Relaxed point defects in YRh (Pm-3m)

Each is one defect in a periodic cell, named by the atoms that it adds and removes. Nearby atoms may have rearranged, and its site needn't be the most stable one. Unless it was free, the lattice is the bulk crystal's, which may come from another functional.

Nb in place of one Rh atom (NbRh26Y27, net moment 3.4 μB), relaxed in r2SCAN:
54
Lattice="10.2484 0 0 0 10.2484 0 0 0 10.2484" pbc="T T T"
Y 6.832 0.006 0.006
Y 6.832 3.411 0.006
Y 0.006 6.832 0.006
Y 3.411 6.832 0.006
Y 6.832 6.832 0.001
Nb 1.708 1.708 1.708
Rh 5.084 1.708 1.708
Rh 8.581 1.708 1.708
Rh 1.708 5.084 1.708
Rh 5.143 5.143 1.708
Rh 8.522 5.143 1.708
Rh 5.143 8.522 1.708
Rh 8.522 8.522 1.708
Rh 1.708 8.581 1.708
Y 6.832 0.006 3.411
Y 6.832 3.411 3.411
Y 0.006 6.832 3.411
Y 3.411 6.832 3.411
Y 6.832 6.832 3.415
Y 3.462 3.462 3.462
Y 10.203 3.462 3.462
Y 3.462 10.203 3.462
Y 10.203 10.203 3.462
Rh 1.708 1.708 5.084
Rh 5.143 1.708 5.143
Rh 8.522 1.708 5.143
Rh 1.708 5.143 5.143
Rh 5.136 5.136 5.136
Rh 8.529 5.136 5.136
Rh 1.708 8.522 5.143
Rh 5.136 8.529 5.136
Rh 8.529 8.529 5.136
Y 0.006 0.006 6.832
Y 3.411 0.006 6.832
Y 6.832 0.001 6.832
Y 0.006 3.411 6.832
Y 3.411 3.411 6.832
Y 6.832 3.415 6.832
Y 0.001 6.832 6.832
Y 3.415 6.832 6.832
Y 6.832 6.832 6.832
Rh 5.143 1.708 8.522
Rh 8.522 1.708 8.522
Rh 1.708 5.143 8.522
Rh 5.136 5.136 8.529
Rh 8.529 5.136 8.529
Rh 1.708 8.522 8.522
Rh 5.136 8.529 8.529
Rh 8.529 8.529 8.529
Rh 1.708 1.708 8.581
Y 3.462 3.462 10.203
Y 10.203 3.462 10.203
Y 3.462 10.203 10.203
Y 10.203 10.203 10.203
